Relaxed point defects in Hf12TiN7 (R-3)

Each is one defect in a periodic cell, named by the atoms that it adds and removes. Nearby atoms may have rearranged, and its site needn't be the most stable one. Unless it was free, the lattice is the bulk crystal's, which may come from another functional.

O in place of one N atom (Hf48N27OTi4), relaxed in r2SCAN:
80
Lattice="5.7226 -9.9118 0 -11.4452 0 0 22.8904 -13.2158 -10.4434" pbc="T T T"
Hf 25.552 -22.355 -10.41
Hf 22.5 -21.553 -10.412
Hf 19.377 -20.873 -10.414
Hf 24.595 -19.292 -10.412
Hf 21.585 -18.611 -10.423
Hf 23.745 -16.256 -10.403
Ti 11.449 -13.217 -10.438
N 11.026 -14.954 -9.166
N 13.166 -12.72 -9.171
N 10.156 -11.976 -9.162
N 24.191 -21.052 -9.11
N 21.179 -20.33 -9.111
N 23.306 -18.085 -9.108
N 17.176 -16.525 -9.137
Hf 10.576 -16.784 -7.864
Hf 9.752 -13.74 -7.864
Hf 14.974 -12.188 -7.867
Hf 11.854 -11.488 -7.866
Hf 8.791 -10.672 -7.872
Ti 11.45 -19.817 -7.831
Hf 19.826 -19.063 -7.801
Hf 16.776 -18.254 -7.799
Hf 13.647 -17.553 -7.802
Hf 18.876 -16.002 -7.8
Hf 15.875 -15.313 -7.799
Hf 12.755 -14.431 -7.844
Hf 18.041 -12.95 -7.798
N 5.316 -11.646 -6.558
N 4.43 -8.688 -6.558
N 18.465 -17.759 -6.495
N 15.456 -17.019 -6.492
N 17.602 -14.777 -6.497
N 11.433 -13.2 -6.527
N 7.441 -9.402 -6.55
Hf 4.855 -13.481 -5.26
Hf 7.036 -11.117 -5.253
Hf 4.031 -10.438 -5.259
Hf 9.245 -8.862 -5.256
Hf 3.071 -7.379 -5.261
Ti 5.721 -16.51 -5.217
Hf 14.109 -15.737 -5.202
Hf 11.054 -14.974 -5.22
Hf 7.936 -14.253 -5.18
Hf 13.173 -12.662 -5.224
Hf 10.154 -12.009 -5.177
Hf 12.305 -9.648 -5.18
Hf 6.121 -8.147 -5.237
N -1.285 -5.369 -3.954
N 9.755 -13.722 -3.882
N 11.868 -11.485 -3.877
N 5.725 -9.921 -3.921
N -0.426 -8.336 -3.942
N 1.727 -6.107 -3.945
O 12.72 -14.395 -3.85
Hf 3.547 -5.571 -2.653
Hf 8.375 -12.451 -2.575
Hf 5.318 -11.65 -2.577
Hf 2.19 -10.945 -2.575
Hf -0.875 -10.162 -2.642
Hf 7.422 -9.403 -2.576
Hf 4.423 -8.707 -2.58
Hf 1.303 -7.815 -2.644
Hf -1.71 -7.111 -2.644
Hf 6.608 -6.377 -2.584
Hf 0.407 -4.87 -2.648
Hf -2.621 -4.058 -2.636
Ti -5.793 -3.232 -2.542
N 7.008 -11.154 -1.272
N 4.007 -10.413 -1.276
N 6.149 -8.185 -1.273
N 0.011 -6.605 -1.308
N -6.12 -5.044 -1.35
N -4.012 -2.806 -1.345
N -7.028 -2.063 -1.319
Hf -6.577 -6.874 -0.045
Hf -4.416 -4.516 -0.039
Hf -7.426 -3.848 -0.019
Hf -2.207 -2.26 -0.034
Hf -5.32 -1.566 -0.019
Hf -8.379 -0.79 -0.034

One interstitial He atom (HeHf48N28Ti4), relaxed in r2SCAN with the lattice free:
81
Lattice="5.7391 9.922 0.0055 5.7349 -9.9196 0.016 -0.0139 26.4614 -10.4687" pbc="T T T"
Hf 8.386 27.235 -10.449
Hf 5.324 28.027 -10.448
Hf 2.194 28.704 -10.44
Hf 7.42 30.302 -10.445
Hf 4.411 30.973 -10.436
Hf 6.577 33.338 -10.437
N 5.28 14.805 -9.175
N 7.437 17.036 -9.177
N 4.431 17.761 -9.209
N 5.725 23.143 -9.159
N 6.997 28.526 -9.154
N 3.992 29.246 -9.146
N 6.136 31.507 -9.138
Hf 3.037 19.108 -8.015
Hf 4.84 12.959 -7.891
Hf 7.014 15.326 -7.892
Hf 4.013 16.046 -7.866
Hf 9.254 17.563 -7.878
Hf 6.097 18.275 -7.868
Ti 5.688 29.767 -7.88
Hf 8.38 20.607 -7.808
Hf 5.33 21.414 -7.811
Hf 2.168 22.13 -7.829
Hf 7.428 23.671 -7.822
Hf 4.43 24.367 -7.825
Hf 6.591 26.723 -7.829
N 5.281 8.182 -6.593
N 7.456 10.4 -6.558
N 4.41 11.139 -6.569
N 5.753 16.501 -6.524
N 7.021 21.913 -6.512
N 4.011 22.667 -6.529
N 6.165 24.888 -6.52
He 3.186 18.958 -5.679
Hf 4.869 6.348 -5.274
Hf 3.991 9.382 -5.26
Hf 6.114 11.638 -5.297
Hf 3.057 12.453 -5.289
Hf 6.919 8.665 -5.245
Hf 9.27 11.099 -5.215
Ti 0.016 13.251 -5.237
Hf 8.422 14.015 -5.178
Hf 5.354 14.756 -5.195
Hf 2.209 15.512 -5.21
Hf 7.453 17.048 -5.201
Hf 4.488 17.686 -5.164
Hf 6.567 20.102 -5.203
N 7.464 3.809 -3.953
N 5.327 1.589 -3.935
N 4.451 4.575 -3.938
N 5.718 9.94 -3.931
N 7.047 15.288 -3.892
N 4.052 16.001 -3.889
N 6.176 18.246 -3.88
Hf 4.864 -0.272 -2.653
Hf 9.286 4.326 -2.657
Hf 7.044 2.099 -2.648
Hf 4.035 2.802 -2.646
Hf 6.151 5.043 -2.645
Hf 3.077 5.847 -2.644
Ti 0.016 6.593 -2.612
Hf 8.412 7.379 -2.588
Hf 5.338 8.184 -2.59
Hf 2.203 8.881 -2.592
Hf 7.44 10.409 -2.589
Hf 4.43 11.12 -2.594
Hf 6.624 13.479 -2.581
N 5.324 -5.063 -1.328
N 7.46 -2.81 -1.32
N 4.438 -2.092 -1.33
N 5.736 3.307 -1.311
N 7.034 8.669 -1.278
N 4.014 9.409 -1.284
N 6.172 11.645 -1.296
Hf 4.87 -6.897 -0.049
Hf 7.046 -4.53 -0.016
Hf 4.035 -3.851 -0.023
Hf 9.267 -2.266 -0.022
Hf 6.13 -1.586 -0.03
Hf 3.069 -0.796 -0.038
Ti 5.733 9.92 -0.005

One interstitial P atom (Hf48N28PTi4), relaxed in r2SCAN with the lattice free:
81
Lattice="-5.7504 -9.9192 -0.013 -11.5379 0.0212 -0.0069 -23.0574 -13.2075 -10.502" pbc="T T T"
Hf -31.887 -22.353 -10.486
Hf -34.95 -21.546 -10.495
Hf -38.132 -20.813 -10.506
Hf -32.852 -19.279 -10.48
Hf -35.864 -18.566 -10.49
Hf -33.717 -16.219 -10.473
N -23.535 -14.963 -9.262
N -33.262 -21.039 -9.191
N -36.288 -20.256 -9.224
N -34.136 -18.06 -9.181
N -28.779 -16.576 -9.218
N -21.348 -12.696 -9.242
N -24.361 -11.973 -9.242
Hf -21.857 -14.405 -7.985
Hf -19.445 -12.073 -7.999
Ti -34.543 -19.788 -7.919
Hf -29.18 -18.295 -7.855
Hf -32.354 -17.567 -7.857
Hf -23.905 -16.791 -7.922
Hf -27.075 -16.012 -7.86
Hf -30.019 -15.367 -7.864
Hf -24.794 -13.726 -7.926
Hf -27.897 -12.934 -7.885
Hf -22.678 -11.452 -7.94
Hf -25.729 -10.673 -7.937
Hf -26.103 -19.04 -7.848
P -19.948 -13.971 -6.568
N -23.08 -13.198 -6.58
N -17.664 -11.649 -6.598
N -15.547 -9.411 -6.608
N -18.575 -8.672 -6.603
N -27.487 -17.767 -6.547
N -30.512 -17.05 -6.543
N -28.349 -14.79 -6.536
Hf -15.956 -11.115 -5.298
Hf -18.981 -10.425 -5.303
Hf -13.719 -8.916 -5.289
Hf -16.887 -8.187 -5.302
Hf -19.955 -7.389 -5.281
Hf -23.474 -14.955 -5.222
Hf -26.556 -14.274 -5.24
Hf -18.007 -13.521 -5.24
Hf -21.436 -12.68 -5.154
Hf -24.397 -11.989 -5.245
Hf -22.168 -9.642 -5.208
Ti -23 -6.664 -5.239
Hf -20.33 -15.855 -5.124
N -17.278 -9.921 -3.957
N -11.934 -8.368 -3.962
N -9.774 -6.127 -3.961
N -21.761 -14.458 -3.91
N -24.787 -13.71 -3.92
N -22.671 -11.442 -3.895
N -12.799 -5.399 -3.94
Hf -12.399 -10.185 -2.666
Hf -10.2 -7.834 -2.653
Hf -7.968 -5.588 -2.662
Hf -11.097 -4.887 -2.657
Hf -14.608 -12.449 -2.611
Hf -17.688 -11.636 -2.597
Hf -20.836 -10.952 -2.608
Hf -15.581 -9.374 -2.628
Hf -18.593 -8.699 -2.629
Hf -13.209 -7.154 -2.633
Hf -16.437 -6.322 -2.592
Hf -14.207 -4.073 -2.617
Ti -5.802 -3.303 -2.599
N -15.991 -11.133 -1.316
N -19.031 -10.405 -1.32
N -16.871 -8.164 -1.314
N -11.494 -6.594 -1.314
N -6.198 -5.048 -1.34
N -4.055 -2.798 -1.337
N -7.08 -2.071 -1.341
Ti -17.319 -9.886 -0.054
Hf -6.63 -6.886 -0.067
Hf -4.449 -4.53 -0.059
Hf -8.465 -0.751 -0.08
Hf -7.471 -3.82 -0.037
Hf -2.226 -2.275 -0.045
Hf -5.384 -1.566 -0.022

One interstitial Al atom (AlHf48N28Ti4), relaxed in r2SCAN with the lattice free:
81
Lattice="5.8094 9.9872 -0.0088 5.724 -9.9376 0.0054 0.1167 26.5742 -10.5064" pbc="T T T"
Hf 8.626 27.408 -10.482
Hf 5.527 28.154 -10.486
Hf 2.372 28.855 -10.495
Hf 7.655 30.414 -10.501
N 5.463 14.914 -9.275
N 4.609 17.961 -9.279
N 6.391 31.617 -9.261
N 7.606 17.143 -9.247
N 5.774 23.281 -9.227
N 7.223 28.658 -9.186
N 4.194 29.384 -9.201
Hf 5.05 12.898 -8.054
Hf 4.267 16.247 -8.034
Hf 9.426 17.683 -7.956
Hf 7.175 15.422 -7.943
Hf 6.308 18.408 -7.941
Hf 3.196 19.192 -7.926
Hf 8.531 20.722 -7.898
Hf 5.41 21.537 -7.864
Hf 7.427 23.743 -7.877
Ti 5.922 29.872 -7.933
Hf 2.314 22.196 -7.845
Hf 4.511 24.498 -7.846
Hf 6.816 26.858 -7.838
N 5.401 8.235 -6.631
N 7.54 10.506 -6.598
N 4.493 11.167 -6.615
Al 3.661 14.331 -6.581
N 5.922 16.669 -6.582
N 7.1 21.988 -6.548
N 4.106 22.77 -6.542
N 6.245 25.019 -6.539
Hf 4.909 6.419 -5.284
Hf 7.107 8.804 -5.311
Hf 4.11 9.427 -5.316
Hf 9.329 11.06 -5.279
Hf 6.173 11.755 -5.328
Hf 2.989 12.363 -5.228
Ti 11.511 13.317 -5.238
Hf 8.534 14.096 -5.184
Hf 7.609 17.196 -5.237
Hf 4.527 17.833 -5.245
Hf 6.657 20.187 -5.244
Hf 5.556 14.989 -5.11
Hf 2.145 15.596 -5.078
N 5.312 1.579 -3.965
N 4.477 4.587 -3.951
N 5.803 10.011 -3.969
N 7.472 3.831 -3.926
N 7.223 15.442 -3.879
N 4.127 16.14 -3.894
N 6.269 18.383 -3.926
Hf 4.875 -0.252 -2.676
Hf 7.051 2.095 -2.67
Hf 9.355 4.387 -2.662
Ti 5.791 -3.249 -2.596
Hf 4.066 2.809 -2.646
Hf 6.163 5.078 -2.637
Hf 3.151 5.919 -2.639
Hf 8.494 7.456 -2.6
Hf 5.413 8.253 -2.636
Hf 2.262 8.955 -2.603
Hf 7.52 10.521 -2.638
Hf 4.529 11.204 -2.601
Hf 6.727 13.601 -2.588
N 5.356 -5.025 -1.344
N 7.495 -2.745 -1.335
N 4.458 -2.049 -1.346
N 5.809 3.313 -1.316
N 7.12 8.759 -1.324
N 4.099 9.487 -1.314
N 6.273 11.756 -1.33
Hf 4.908 -6.863 -0.06
Hf 4.038 -3.828 -0.075
Hf 3.08 -0.754 -0.077
Ti 5.866 10.02 -0.074
Hf 7.08 -4.474 -0.025
Hf 9.315 -2.195 -0.033
Hf 6.15 -1.547 -0.042
Hf 4.466 4.522 -0.011
Hf 6.692 6.936 -0.011

One interstitial Co atom (CoHf48N28Ti4), relaxed in r2SCAN with the lattice free:
81
Lattice="5.7478 9.9175 -0.0036 5.7827 -9.9376 0.011 -0.0533 26.4812 -10.4922" pbc="T T T"
Hf 8.386 27.255 -10.464
Hf 5.324 28.049 -10.466
Hf 2.147 28.769 -10.488
Hf 7.407 30.321 -10.458
Hf 4.393 31.031 -10.464
Hf 6.519 33.375 -10.447
N 7.415 17.059 -9.251
N 5.229 14.818 -9.231
N 4.411 17.797 -9.217
N 5.735 23.087 -9.184
N 7.013 28.555 -9.169
N 3.984 29.309 -9.201
N 6.123 31.537 -9.156
Hf 6.943 15.353 -7.968
Hf 9.325 17.64 -7.975
Hf 4.845 12.976 -7.89
Hf 3.977 16.035 -7.909
Hf 6.109 18.284 -7.916
Hf 3.04 19.103 -7.927
Ti -0.011 19.89 -7.892
Hf 6.633 26.713 -7.868
Hf 8.416 20.605 -7.819
Hf 5.323 21.385 -7.818
Hf 2.147 22.143 -7.819
Hf 7.445 23.626 -7.841
Hf 4.467 24.319 -7.822
N 5.365 8.18 -6.588
N 7.465 10.434 -6.591
N 4.436 11.151 -6.579
N 5.666 16.578 -6.557
Co 8.794 15.81 -6.543
N 7.027 21.878 -6.523
N 4.003 22.618 -6.52
N 6.195 24.86 -6.529
Hf 5.02 6.296 -5.262
Hf 7.072 8.715 -5.291
Hf 4.031 9.357 -5.301
Hf 9.284 10.921 -5.265
Hf 6.118 11.637 -5.281
Hf 3.062 12.432 -5.266
Ti 0.015 13.19 -5.228
Hf 5.33 14.812 -5.22
Hf 2.232 15.463 -5.222
Hf 4.367 17.778 -5.207
Hf 6.582 20.115 -5.174
Hf 8.472 13.935 -5.123
Hf 7.356 17.086 -5.14
N 5.727 9.889 -3.951
N 5.324 1.549 -3.931
N 7.495 3.785 -3.942
N 4.478 4.52 -3.921
N 7.009 15.298 -3.876
N 3.999 16.027 -3.902
N 6.089 18.297 -3.87
Hf 9.305 4.312 -2.652
Hf 4.84 -0.272 -2.63
Hf 7.066 2.079 -2.637
Hf 4.05 2.757 -2.623
Hf 6.177 5.017 -2.648
Hf 3.071 5.844 -2.63
Ti 11.461 6.598 -2.586
Hf 8.406 7.365 -2.59
Hf 5.314 8.191 -2.583
Hf 2.158 8.877 -2.571
Hf 7.431 10.438 -2.61
Hf 4.414 11.121 -2.62
Hf 6.596 13.485 -2.592
N 5.324 -5.061 -1.333
N 7.455 -2.808 -1.321
N 4.423 -2.093 -1.315
N 5.759 3.318 -1.301
N 7.015 8.667 -1.302
N 3.976 9.414 -1.306
N 6.148 11.651 -1.302
Hf 4.893 -6.907 -0.058
Hf 3.037 -0.783 -0.058
Hf 7.06 -4.548 -0.049
Hf 4.041 -3.852 -0.012
Hf 9.266 -2.283 -0.021
Hf 6.119 -1.599 -0.001
Ti 5.698 9.939 -0.048

One interstitial B atom (BHf48N28Ti4), relaxed in r2SCAN with the lattice free:
81
Lattice="5.7466 9.9066 0.0181 5.7542 -9.911 -0.0037 -0.0232 26.412 -10.4258" pbc="T T T"
Hf 8.407 27.161 -10.377
Hf 5.342 27.973 -10.386
Hf 2.193 28.69 -10.397
Hf 7.447 30.227 -10.382
Hf 4.442 30.936 -10.389
Hf 6.603 33.285 -10.365
N 5.294 14.744 -9.166
N 7.449 17.007 -9.162
N 4.433 17.72 -9.162
N 5.745 23.07 -9.123
N 7.033 28.47 -9.086
N 4.014 29.228 -9.099
N 6.171 31.446 -9.08
Hf 7.031 15.318 -7.857
Hf 9.303 17.543 -7.855
Hf 6.117 18.241 -7.874
Hf 3.07 19.021 -7.862
Hf 4.899 12.929 -7.849
Hf 4.023 15.963 -7.847
Hf 8.43 20.575 -7.767
Hf 5.359 21.344 -7.775
Hf 2.213 22.028 -7.786
Hf 7.453 23.62 -7.783
Hf 4.458 24.309 -7.757
Hf 6.636 26.673 -7.785
Ti 5.746 29.715 -7.819
N 4.458 11.134 -6.553
N 5.347 8.155 -6.531
N 7.476 10.39 -6.55
B 8.837 15.735 -6.505
N 5.737 16.507 -6.513
N 7.055 21.865 -6.475
N 4.024 22.583 -6.479
N 6.178 24.843 -6.462
Hf 4.907 6.298 -5.258
Hf 7.074 8.691 -5.244
Hf 4.065 9.398 -5.249
Hf 9.304 10.899 -5.24
Hf 6.151 11.618 -5.243
Hf 3.084 12.429 -5.24
Ti 0.026 13.165 -5.212
Hf 5.329 14.771 -5.157
Hf 2.229 15.457 -5.176
Hf 7.433 16.99 -5.163
Hf 4.427 17.72 -5.177
Hf 6.632 20.058 -5.158
Hf 8.458 13.95 -5.149
N 5.34 1.542 -3.94
N 7.482 3.789 -3.933
N 4.457 4.51 -3.929
N 5.749 9.876 -3.902
N 7.043 15.252 -3.867
N 4.017 16.001 -3.865
N 6.166 18.251 -3.862
Hf 4.882 -0.279 -2.644
Hf 7.066 2.073 -2.635
Hf 4.06 2.75 -2.62
Hf 9.297 4.32 -2.63
Hf 6.159 5.017 -2.638
Hf 3.075 5.806 -2.607
Ti 11.475 6.604 -2.583
Hf 8.423 7.366 -2.568
Hf 5.353 8.162 -2.551
Hf 2.213 8.837 -2.574
Hf 7.45 10.427 -2.579
Hf 4.443 11.103 -2.571
Hf 6.606 13.467 -2.556
N 5.322 -5.053 -1.33
N 7.464 -2.81 -1.327
N 4.449 -2.077 -1.333
N 5.773 3.297 -1.294
N 7.043 8.669 -1.267
N 4.014 9.387 -1.274
N 6.17 11.633 -1.261
Hf 4.875 -6.889 -0.052
Hf 3.069 -0.762 -0.072
Hf 7.054 -4.525 -0.044
Hf 4.046 -3.827 -0.029
Hf 9.285 -2.291 -0.022
Hf 6.133 -1.573 -0.011
Ti 5.722 9.896 0.004

One interstitial F atom (FHf48N28Ti4), relaxed in r2SCAN with the lattice free:
81
Lattice="5.7389 9.9164 0.0097 5.7251 -9.9084 0.0257 -0.0138 26.4416 -10.4798" pbc="T T T"
Hf 8.386 27.23 -10.419
Hf 5.328 28.017 -10.421
Hf 2.194 28.705 -10.414
Hf 7.421 30.287 -10.433
Hf 4.409 30.966 -10.436
Hf 6.589 33.329 -10.43
N 7.433 17.034 -9.17
N 4.43 17.789 -9.187
N 5.707 23.156 -9.163
N 5.274 14.798 -9.149
N 7.024 28.535 -9.125
N 4.011 29.245 -9.131
N 6.156 31.488 -9.126
Hf 4.885 12.915 -7.918
Hf 7.025 15.322 -7.855
Hf 4.028 16.099 -7.926
Hf 6.129 18.275 -7.851
Hf 3.055 19.098 -7.885
Hf 7.373 23.651 -7.865
Ti 5.711 9.92 -7.826
Hf 9.236 17.567 -7.848
Hf 8.377 20.59 -7.798
Hf 5.33 21.411 -7.815
Hf 2.207 22.124 -7.816
Hf 4.417 24.376 -7.81
Hf 6.599 26.737 -7.805
N 5.295 8.205 -6.555
N 4.418 11.185 -6.569
N 7.438 10.454 -6.549
F 3.411 14.223 -6.468
N 5.679 16.495 -6.518
N 7.053 21.956 -6.505
N 4.022 22.647 -6.509
N 6.2 24.885 -6.504
Hf 7.041 8.736 -5.251
Hf 4.864 6.374 -5.247
Hf 4.035 9.417 -5.245
Hf 9.251 10.979 -5.243
Hf 6.121 11.684 -5.234
Hf 3.033 12.341 -5.159
Ti 11.443 13.24 -5.202
Hf 8.423 14.008 -5.162
Hf 7.43 17.072 -5.208
Hf 4.414 17.749 -5.187
Hf 6.59 20.104 -5.207
Hf 5.409 14.79 -5.128
Hf 2.114 15.596 -5.1
N 7.454 3.82 -3.958
N 5.299 1.579 -3.935
N 4.444 4.566 -3.927
N 5.753 9.916 -3.901
N 7.049 15.314 -3.875
N 4.031 15.991 -3.909
N 6.164 18.281 -3.891
Hf 3.065 5.862 -2.653
Ti 5.73 -3.272 -2.584
Hf 4.861 -0.253 -2.64
Hf 7.028 2.102 -2.614
Hf 4.033 2.798 -2.634
Hf 9.257 4.338 -2.593
Hf 6.136 5.046 -2.621
Hf 5.352 8.188 -2.573
Hf 2.215 8.901 -2.589
Hf 7.449 10.446 -2.56
Hf 4.45 11.141 -2.568
Hf 8.411 7.379 -2.54
Hf 6.638 13.491 -2.545
N 5.317 -5.032 -1.311
N 7.45 -2.775 -1.318
N 4.439 -2.057 -1.312
N 5.72 3.307 -1.278
N 7.045 8.685 -1.265
N 4.026 9.423 -1.274
N 6.181 11.663 -1.258
Hf 4.884 -6.864 0.004
Hf 7.041 -4.498 -0.014
Hf 4.032 -3.823 -0.002
Hf 9.256 -2.251 -0.006
Hf 6.128 -1.555 -0.018
Hf 3.071 -0.773 -0.013
Ti 0.021 -0.001 -0.006

One interstitial H atom (HHf48N28Ti4), relaxed in r2SCAN with the lattice free:
81
Lattice="11.4431 0.0069 0.0053 5.7155 -9.9222 -0.0071 0.0112 26.4584 -10.4238" pbc="T T T"
Hf 14.108 17.299 -10.394
Hf 11.059 18.104 -10.4
Hf 7.931 18.792 -10.396
Hf 13.153 20.363 -10.397
Hf 10.153 21.049 -10.401
Hf 12.324 23.415 -10.4
N 5.306 14.785 -9.164
N 7.434 17.021 -9.164
N 4.438 17.749 -9.162
N 11.454 13.236 -9.123
N 12.746 18.605 -9.096
N 9.747 19.343 -9.099
N 11.883 21.587 -9.101
Hf 4.872 12.955 -7.875
Hf 7.03 15.314 -7.861
Hf 4.019 15.997 -7.862
Hf 9.244 17.585 -7.861
Hf 6.123 18.267 -7.861
Hf 3.075 19.07 -7.862
Hf 14.121 10.696 -7.792
Hf 11.048 11.514 -7.787
Hf 7.933 12.187 -7.796
Hf 13.141 13.775 -7.784
Hf 10.14 14.453 -7.792
Hf 12.309 16.813 -7.779
Ti 11.458 19.846 -7.824
H 12.302 10.04 -7.223
N 5.294 8.186 -6.552
N 7.45 10.423 -6.551
N 4.433 11.162 -6.562
N 12.754 12.078 -6.464
N 9.733 12.739 -6.491
N 11.864 14.985 -6.484
N 5.723 16.515 -6.535
Hf 4.85 6.358 -5.256
Hf 7.025 8.717 -5.253
Hf 4.021 9.413 -5.257
Hf 9.262 10.972 -5.25
Hf 6.129 11.662 -5.253
Ti 5.71 3.337 -5.209
Hf 14.101 4.081 -5.186
Hf 11.046 4.886 -5.184
Hf 7.915 5.598 -5.175
Hf 13.136 7.15 -5.194
Hf 10.156 7.835 -5.19
Hf 12.31 10.207 -5.171
Hf 3.075 12.478 -5.243
N 5.307 1.569 -3.939
N 7.436 3.823 -3.943
N 4.419 4.55 -3.939
N 12.737 5.385 -3.889
N 9.734 6.12 -3.885
N 11.87 8.36 -3.875
N 5.732 9.923 -3.916
Hf 14.109 -2.533 -2.577
Hf 11.049 -1.732 -2.591
Hf 7.919 -1.039 -2.585
Hf 4.861 -0.266 -2.648
Hf 13.14 0.526 -2.581
Hf 10.141 1.213 -2.585
Hf 7.028 2.105 -2.642
Hf 4.023 2.78 -2.643
Hf 12.304 3.572 -2.576
Hf 9.244 4.354 -2.637
Hf 6.116 5.048 -2.64
Hf 3.057 5.838 -2.647
Ti 11.446 6.623 -2.603
N 5.303 -5.054 -1.339
N 7.437 -2.81 -1.339
N 4.429 -2.076 -1.338
N 12.742 -1.236 -1.283
N 9.728 -0.506 -1.284
N 11.865 1.741 -1.276
N 5.724 3.308 -1.306
Hf 4.853 -6.888 -0.041
Hf 7.023 -4.524 -0.027
Hf 4.029 -3.838 -0.029
Hf 9.249 -2.275 -0.047
Hf 6.121 -1.576 -0.035
Hf 3.07 -0.776 -0.04
Ti 11.448 -0.006 -0.001

One interstitial C atom (CHf48N28Ti4), relaxed in r2SCAN with the lattice free:
81
Lattice="5.7454 9.8998 0.024 5.7414 -9.8975 -0.0076 -0.0095 26.3798 -10.4045" pbc="T T T"
Hf 5.352 27.933 -10.35
Hf 2.217 28.654 -10.366
Hf 7.463 30.18 -10.352
Hf 4.459 30.887 -10.358
Ti 5.728 36.258 -10.378
Hf 8.42 27.117 -10.344
Hf 6.634 33.237 -10.334
N 5.324 14.715 -9.137
N 7.467 16.975 -9.127
N 4.447 17.685 -9.137
N 5.748 23.053 -9.096
N 7.047 28.429 -9.054
N 4.031 29.177 -9.055
N 6.187 31.399 -9.052
Hf 6.13 18.213 -7.851
Hf 4.915 12.905 -7.832
Hf 7.071 15.284 -7.814
Hf 4.041 15.931 -7.822
Hf 9.295 17.497 -7.809
Hf 3.086 18.984 -7.836
Ti 0.014 19.772 -7.81
Hf 5.372 21.321 -7.753
Hf 2.237 21.98 -7.771
Hf 7.461 23.603 -7.762
Hf 6.646 26.64 -7.755
Hf 8.433 20.551 -7.748
Hf 4.453 24.299 -7.729
N 5.338 8.135 -6.511
N 7.482 10.368 -6.525
N 4.466 11.117 -6.538
C 8.844 15.704 -6.485
N 5.763 16.469 -6.495
N 7.067 21.845 -6.455
N 4.032 22.566 -6.457
N 6.169 24.818 -6.434
Hf 4.865 6.288 -5.257
Hf 7.068 8.668 -5.223
Hf 4.069 9.392 -5.226
Hf 9.311 10.884 -5.226
Hf 6.159 11.605 -5.224
Hf 3.092 12.414 -5.231
Ti 0.037 13.139 -5.2
Hf 8.456 13.953 -5.159
Hf 2.233 15.439 -5.161
Hf 7.465 16.954 -5.168
Hf 4.448 17.684 -5.161
Hf 6.643 20.025 -5.152
Hf 5.339 14.744 -5.138
N 5.342 1.533 -3.934
N 7.477 3.782 -3.925
N 4.453 4.501 -3.931
N 5.76 9.864 -3.885
N 7.058 15.229 -3.859
N 6.192 18.217 -3.855
N 4.028 15.976 -3.849
Ti 5.734 -3.309 -2.599
Hf 4.898 -0.291 -2.647
Hf 7.066 2.064 -2.628
Hf 4.06 2.74 -2.609
Hf 9.292 4.314 -2.618
Hf 6.151 5.009 -2.627
Hf 3.079 5.788 -2.591
Hf 8.429 7.355 -2.558
Hf 2.233 8.816 -2.571
Hf 7.457 10.415 -2.561
Hf 4.453 11.087 -2.552
Hf 5.363 8.145 -2.535
Hf 6.616 13.448 -2.54
N 5.32 -5.051 -1.324
N 7.464 -2.815 -1.323
N 4.457 -2.078 -1.331
N 5.778 3.281 -1.285
N 7.052 8.658 -1.254
N 4.027 9.37 -1.257
N 6.178 11.617 -1.244
Hf 3.081 -0.76 -0.075
Hf 4.873 -6.884 -0.044
Hf 7.051 -4.525 -0.032
Hf 4.047 -3.822 -0.023
Hf 9.288 -2.296 -0.013
Hf 6.141 -1.573 -0.01

One interstitial Cl atom (ClHf48N28Ti4), relaxed in r2SCAN with the lattice free:
81
Lattice="5.7318 9.8938 0.0657 5.8004 -9.9337 -0.0543 -0.1014 26.3741 -10.3118" pbc="T T T"
Hf 5.308 27.916 -10.262
Hf 2.186 28.637 -10.275
Hf 4.414 30.889 -10.271
Hf 6.551 33.258 -10.181
N 5.335 14.737 -9.118
N 7.505 16.942 -9.1
N 4.449 17.699 -9.115
N 5.728 23.03 -9.025
N 7.024 28.464 -8.983
N 3.982 29.18 -8.973
N 6.122 31.421 -8.952
Hf 4.858 12.889 -7.828
Hf 7.07 15.25 -7.803
Hf 4.039 15.951 -7.82
Hf 9.315 17.475 -7.787
Hf 6.167 18.186 -7.815
Hf 3.065 19.011 -7.781
Ti -0.031 19.797 -7.765
Hf 8.414 20.512 -7.694
Hf 5.311 21.318 -7.669
Hf 2.164 22.063 -7.677
Hf 7.433 23.57 -7.697
Hf 4.432 24.271 -7.702
Hf 6.586 26.642 -7.733
N 5.357 8.1 -6.519
N 7.492 10.367 -6.526
N 4.457 11.059 -6.529
N 5.778 16.458 -6.479
N 7.028 21.814 -6.386
N 3.984 22.572 -6.382
N 6.113 24.79 -6.374
Hf 5.487 14.578 -5.286
Hf 4.505 17.849 -5.277
Hf 4.966 6.285 -5.227
Hf 7.084 8.613 -5.223
Hf 4.069 9.328 -5.228
Hf 9.3 10.866 -5.198
Hf 6.149 11.571 -5.229
Hf 3.074 12.358 -5.194
Hf 2.089 15.428 -5.228
Hf 8.458 13.913 -5.088
Hf 7.445 16.973 -5.091
Hf 6.607 20.039 -5.062
Ti 5.704 23.003 -5.098
N 7.534 3.77 -3.966
N 5.364 1.506 -3.949
N 4.522 4.499 -3.936
N 6.713 6.795 -3.902
N 5.804 9.847 -3.887
N 7.074 15.241 -3.791
N 6.191 18.192 -3.779
Cl 4.09 15.914 -3.738
Hf 4.956 -0.339 -2.672
Hf 6.237 4.995 -2.663
Hf 7.087 2.028 -2.627
Hf 4.098 2.725 -2.635
Hf 3.144 5.784 -2.613
Hf 5.401 8.132 -2.576
Hf 2.284 8.861 -2.554
Hf 8.356 7.409 -2.455
Hf 7.502 10.435 -2.533
Hf 4.514 11.098 -2.546
Hf 6.651 13.472 -2.492
Hf 9.308 3.992 -2.427
Ti 0.292 6.672 -2.424
N 5.437 -5.058 -1.364
N 4.521 -2.126 -1.373
N 7.648 -2.814 -1.298
N 5.775 3.273 -1.282
N 7.07 8.668 -1.227
N 4.071 9.406 -1.238
N 6.239 11.613 -1.217
Hf 5.047 -6.922 -0.081
Hf 4.151 -3.87 -0.072
Hf 9.374 -2.269 -0.053
Hf 7.172 -4.549 -0.022
Hf 6.234 -1.556 -0.027
Hf 3.18 -0.777 -0.038
Ti 0.066 0.006 -0.029
Hf 8.506 0.79 0.006
Hf 7.507 3.83 0.031
